Relaxed structures from a DFT study of interstitial C next to interstitial H in SiC (P63mc); 4H polytype

They can include metastable forms, forms that only their symmetry keeps from distorting, and reference structures, such as a clean host or a free molecule. Many lattices were held, and may come from another functional. Learned potentials proposed many of the starting structures, and made any amorphous part.

A supercell with the defect (49 C, 1 H and 48 Si atoms, charge +1), relaxed in r2SCAN:
98
Lattice="9.2337 5.3311 0 -9.2337 5.3311 0 0 5.3311 10.0772" pbc="T T T"
Si 1.359 2.562 0.024
Si -4.586 2.747 0.012
Si -3.045 5.347 0.005
Si -6.15 5.353 0.001
Si 6.199 5.356 0.014
Si -1.458 7.985 0.009
Si 1.567 8.016 0.001
Si 3.169 5.575 0.141
Si -4.358 7.953 0.144
C -1.537 2.665 1.887
C 1.543 2.668 1.883
C -6.152 5.34 1.886
C -3.065 5.337 1.895
C 0.006 5.321 1.88
C 6.163 5.334 1.897
C -1.526 7.995 1.893
C 1.546 8.002 1.89
C 4.625 8.018 1.9
C -0.001 10.663 1.884
C 3.087 5.364 1.959
C -4.581 7.989 1.963
Si -0.006 1.772 2.531
Si -1.535 4.437 2.522
Si 1.538 4.449 2.525
Si -4.608 4.457 2.527
Si -6.151 7.105 2.522
Si 0 7.097 2.503
Si 6.159 7.114 2.526
Si -1.531 9.771 2.529
Si 1.539 9.782 2.511
Si 4.636 4.454 2.551
Si -3.041 7.093 2.566
Si 3.086 7.145 2.554
C -1.547 4.431 4.414
C 1.537 4.438 4.416
C -6.161 7.112 4.41
C -3.078 7.098 4.44
C -0.034 7.081 4.371
C 3.072 7.115 4.422
C 6.155 7.103 4.415
C -4.614 9.775 4.431
C -1.54 9.769 4.421
C 1.531 9.77 4.396
C 4.615 9.778 4.416
C -0.001 12.435 4.416
Si -0.013 5.32 5.028
Si 3.076 5.334 5.041
Si -7.698 7.995 5.042
Si -4.621 7.997 5.041
Si -1.545 7.989 5.037
Si 1.485 7.972 4.955
Si 4.62 7.997 5.025
Si 7.692 7.991 5.037
Si -3.077 10.662 5.048
Si -0.001 10.66 5.037
Si 3.07 10.668 5.016
Si -3.081 5.323 5.051
C 1.426 7.935 6.789
C -0.025 5.31 6.915
C -4.632 7.998 6.924
C -1.566 7.988 6.921
C 4.595 7.99 6.914
C 3.059 10.649 6.909
C -6.164 10.665 6.933
C -3.085 10.665 6.936
C -0.002 10.657 6.93
C 6.142 10.652 6.943
C -1.545 13.315 6.921
C 1.537 13.32 6.931
Si 2.945 8.812 7.297
Si 1.505 6.199 7.52
Si -0.036 8.873 7.523
Si -0.006 14.204 7.549
Si -1.55 6.214 7.554
Si -6.162 8.889 7.558
Si -3.092 8.889 7.552
Si 6.162 8.873 7.558
Si -1.539 11.547 7.558
Si 1.54 11.544 7.558
Si -4.624 11.559 7.56
Si 4.609 11.564 7.556
H 4.37 9.632 8.703
C 2.661 8.647 9.109
C -1.521 6.232 9.45
C 1.514 6.175 9.429
C -3.064 8.926 9.449
C -0.05 8.889 9.429
C 0.038 14.209 9.446
C -6.138 8.913 9.454
C 6.293 8.888 9.463
C 3.764 9.281 9.54
C 1.579 11.548 9.467
C -4.6 11.589 9.47
C -1.507 11.555 9.454
C 4.687 11.672 9.466
Si -1.565 8.004 10.075
Si 0.021 10.653 10.076
Si -0.009 15.967 10.073

A supercell with the defect (49 C, 1 H and 48 Si atoms, charge +1), relaxed in HSE06:
98
Lattice="9.2337 5.3311 0 -9.2337 5.3311 0 0 5.3311 10.0772" pbc="T T T"
Si 1.357 2.561 0.027
Si -4.586 2.747 0.012
Si -3.045 5.347 0.005
Si -6.15 5.352 0.001
Si 6.197 5.355 0.012
Si -1.458 7.986 0.008
Si 1.567 8.016 0.001
Si 3.168 5.577 0.141
Si -4.356 7.951 0.144
C -1.537 2.665 1.887
C 1.543 2.668 1.885
C -6.152 5.339 1.886
C -3.066 5.337 1.895
C 0.006 5.321 1.88
C 6.163 5.334 1.897
C -1.527 7.995 1.893
C 1.546 8.001 1.89
C 4.625 8.017 1.9
C -0.001 10.663 1.884
C 3.086 5.363 1.96
C -4.582 7.989 1.964
Si -0.007 1.771 2.531
Si -1.535 4.437 2.523
Si 1.537 4.449 2.526
Si -4.608 4.457 2.527
Si -6.151 7.105 2.523
Si 0 7.097 2.503
Si 6.159 7.113 2.525
Si -1.531 9.771 2.528
Si 1.539 9.782 2.511
Si 4.636 4.454 2.55
Si -3.041 7.093 2.567
Si 3.086 7.144 2.555
C -1.548 4.431 4.414
C 1.537 4.438 4.417
C -6.161 7.112 4.41
C -3.078 7.097 4.441
C -0.034 7.081 4.371
C 3.073 7.115 4.423
C 6.155 7.103 4.414
C -4.614 9.775 4.431
C -1.54 9.768 4.421
C 1.531 9.77 4.397
C 4.615 9.777 4.416
C -0.001 12.434 4.417
Si -0.014 5.319 5.028
Si 3.076 5.334 5.041
Si -7.698 7.995 5.042
Si -4.621 7.997 5.041
Si -1.545 7.989 5.037
Si 1.485 7.972 4.954
Si 4.62 7.996 5.024
Si 7.692 7.99 5.037
Si -3.077 10.662 5.048
Si -0.001 10.659 5.037
Si 3.07 10.668 5.015
Si -3.081 5.322 5.052
C 1.427 7.936 6.79
C -0.025 5.31 6.916
C -4.632 7.998 6.924
C -1.566 7.988 6.922
C 4.596 7.99 6.914
C 3.059 10.65 6.909
C -6.164 10.665 6.933
C -3.085 10.665 6.936
C -0.002 10.657 6.931
C 6.141 10.652 6.944
C -1.546 13.315 6.921
C 1.537 13.321 6.931
Si 2.948 8.814 7.292
Si 1.506 6.199 7.521
Si -0.035 8.873 7.524
Si -0.007 14.204 7.55
Si -1.55 6.214 7.555
Si -6.162 8.889 7.558
Si -3.092 8.889 7.552
Si 6.162 8.873 7.558
Si -1.54 11.547 7.558
Si 1.539 11.544 7.557
Si -4.623 11.559 7.56
Si 4.608 11.564 7.557
H 4.374 9.635 8.695
C 2.665 8.65 9.11
C 1.515 6.177 9.43
C -3.064 8.927 9.449
C -0.049 8.889 9.43
C 0.039 14.209 9.446
C -1.522 6.232 9.45
C -6.138 8.912 9.454
C 6.292 8.887 9.463
C 3.767 9.282 9.533
C 1.578 11.548 9.467
C -4.6 11.589 9.47
C -1.507 11.556 9.454
C 4.686 11.672 9.466
Si -1.565 8.004 10.074
Si 0.02 10.654 10.076
Si -0.009 15.967 10.072

A supercell with the defect (49 C, 1 H and 48 Si atoms, charge +1), relaxed in PBEsol:
98
Lattice="9.2337 5.3311 0 -9.2337 5.3311 0 0 5.3311 10.0772" pbc="T T T"
Si 1.361 2.563 0.03
Si -4.586 2.75 0.013
Si -3.044 5.348 0.004
Si -6.149 5.353 0
Si 6.197 5.355 0.012
Si -1.455 7.983 0.01
Si 1.568 8.015 0.001
Si 3.167 5.581 0.141
Si -4.353 7.947 0.144
C -1.537 2.664 1.887
C 1.542 2.667 1.889
C -6.152 5.339 1.886
C -3.066 5.337 1.895
C 0.005 5.32 1.879
C 6.161 5.333 1.896
C -1.528 7.995 1.893
C 1.544 8 1.89
C 4.624 8.017 1.901
C -0.001 10.663 1.884
C 3.084 5.361 1.962
C -4.584 7.989 1.966
Si -0.007 1.771 2.532
Si -1.536 4.437 2.523
Si 1.536 4.448 2.528
Si -4.609 4.458 2.528
Si -6.153 7.104 2.524
Si -0.001 7.096 2.502
Si 6.158 7.112 2.525
Si -1.532 9.771 2.529
Si 1.538 9.782 2.511
Si 4.635 4.453 2.55
Si -3.041 7.092 2.567
Si 3.085 7.145 2.555
C -1.548 4.43 4.413
C 1.537 4.438 4.418
C -6.162 7.112 4.411
C -3.079 7.097 4.441
C -0.036 7.08 4.369
C 3.072 7.114 4.424
C 6.154 7.102 4.414
C -4.615 9.775 4.431
C -1.541 9.768 4.421
C 1.531 9.77 4.397
C 4.615 9.777 4.416
C -0.002 12.434 4.417
Si -0.014 5.319 5.029
Si 3.075 5.334 5.042
Si -7.699 7.994 5.043
Si -4.622 7.997 5.041
Si -1.545 7.989 5.038
Si 1.484 7.972 4.952
Si 4.62 7.997 5.025
Si 7.691 7.99 5.037
Si -3.078 10.662 5.049
Si -0.002 10.659 5.038
Si 3.07 10.667 5.017
Si -3.081 5.322 5.052
C 1.422 7.933 6.789
C -0.026 5.309 6.916
C -4.633 7.998 6.923
C -1.567 7.987 6.922
C 4.597 7.99 6.914
C 3.06 10.65 6.91
C -6.164 10.665 6.934
C -3.086 10.665 6.936
C -0.002 10.656 6.931
C 6.141 10.652 6.944
C -1.547 13.314 6.921
C 1.536 13.32 6.932
Si 2.946 8.812 7.294
Si 1.505 6.2 7.522
Si -0.035 8.873 7.525
Si -0.008 14.204 7.549
Si -1.55 6.214 7.554
Si -6.163 8.889 7.558
Si -3.093 8.888 7.552
Si 6.16 8.872 7.557
Si -1.541 11.546 7.558
Si 1.539 11.544 7.558
Si -4.624 11.559 7.56
Si 4.607 11.563 7.556
H 4.395 9.648 8.675
C 2.668 8.651 9.113
C -1.521 6.232 9.449
C 1.516 6.175 9.429
C -3.062 8.927 9.448
C -0.048 8.891 9.429
C 0.04 14.21 9.445
C -6.138 8.913 9.454
C 6.296 8.888 9.46
C 3.78 9.29 9.53
C 1.577 11.548 9.466
C -4.6 11.587 9.468
C -1.506 11.555 9.453
C 4.69 11.675 9.463
Si -1.565 8.003 10.075
Si 0.022 10.653 10.075
Si -0.009 15.968 10.073

A supercell with the defect (49 C, 1 H and 48 Si atoms, charge +1), relaxed in RPBE:
98
Lattice="9.2337 5.3311 0 -9.2337 5.3311 0 0 5.3311 10.0772" pbc="T T T"
Si 1.359 2.561 0.03
Si -4.586 2.75 0.013
Si -3.044 5.349 0.004
Si -6.149 5.353 0
Si 6.197 5.355 0.012
Si -1.455 7.983 0.01
Si 1.568 8.015 0.001
Si 3.168 5.582 0.142
Si -4.352 7.948 0.145
C -1.537 2.664 1.887
C 1.542 2.668 1.888
C -6.152 5.339 1.886
C -3.066 5.337 1.894
C 0.006 5.32 1.879
C 6.162 5.333 1.897
C -1.528 7.995 1.894
C 1.545 8 1.89
C 4.624 8.017 1.901
C -0.001 10.663 1.884
C 3.085 5.361 1.962
C -4.584 7.989 1.967
Si -0.006 1.771 2.532
Si -1.535 4.437 2.523
Si 1.536 4.448 2.528
Si -4.608 4.458 2.528
Si -6.153 7.104 2.524
Si -0.001 7.096 2.502
Si 6.159 7.113 2.526
Si -1.532 9.771 2.529
Si 1.538 9.782 2.511
Si 4.635 4.453 2.551
Si -3.041 7.092 2.567
Si 3.086 7.145 2.555
C -1.548 4.43 4.413
C 1.537 4.437 4.418
C -6.162 7.112 4.41
C -3.079 7.097 4.441
C -0.036 7.08 4.369
C 3.073 7.114 4.423
C 6.154 7.102 4.414
C -4.615 9.775 4.431
C -1.541 9.768 4.421
C 1.531 9.771 4.396
C 4.615 9.778 4.416
C -0.002 12.434 4.417
Si -0.014 5.319 5.028
Si 3.075 5.334 5.042
Si -7.699 7.994 5.043
Si -4.622 7.997 5.041
Si -1.545 7.989 5.038
Si 1.485 7.972 4.952
Si 4.62 7.997 5.025
Si 7.691 7.99 5.037
Si -3.078 10.662 5.048
Si -0.001 10.659 5.038
Si 3.07 10.667 5.016
Si -3.081 5.322 5.052
C 1.422 7.933 6.788
C -0.026 5.309 6.916
C -4.633 7.998 6.923
C -1.567 7.987 6.922
C 4.597 7.99 6.914
C -6.164 10.665 6.934
C -3.086 10.665 6.936
C -0.002 10.657 6.931
C 3.06 10.65 6.909
C 6.142 10.652 6.943
C -1.546 13.314 6.921
C 1.536 13.32 6.932
Si 2.946 8.812 7.293
Si 1.505 6.199 7.521
Si -0.035 8.873 7.524
Si -0.008 14.203 7.549
Si -1.55 6.214 7.554
Si -6.163 8.889 7.558
Si -3.093 8.889 7.552
Si 6.161 8.873 7.557
Si -1.54 11.547 7.558
Si 1.539 11.544 7.558
Si -4.624 11.559 7.56
Si 4.608 11.563 7.556
H 4.385 9.642 8.684
C 2.664 8.649 9.112
C -1.521 6.233 9.449
C 1.516 6.174 9.429
C -3.063 8.927 9.448
C -0.05 8.891 9.429
C 0.04 14.21 9.445
C -6.138 8.913 9.453
C 6.297 8.888 9.46
C 3.777 9.289 9.535
C 1.578 11.548 9.466
C -4.601 11.588 9.468
C -1.506 11.555 9.453
C 4.69 11.676 9.463
Si -1.565 8.003 10.075
Si 0.022 10.653 10.075
Si -0.009 15.968 10.073
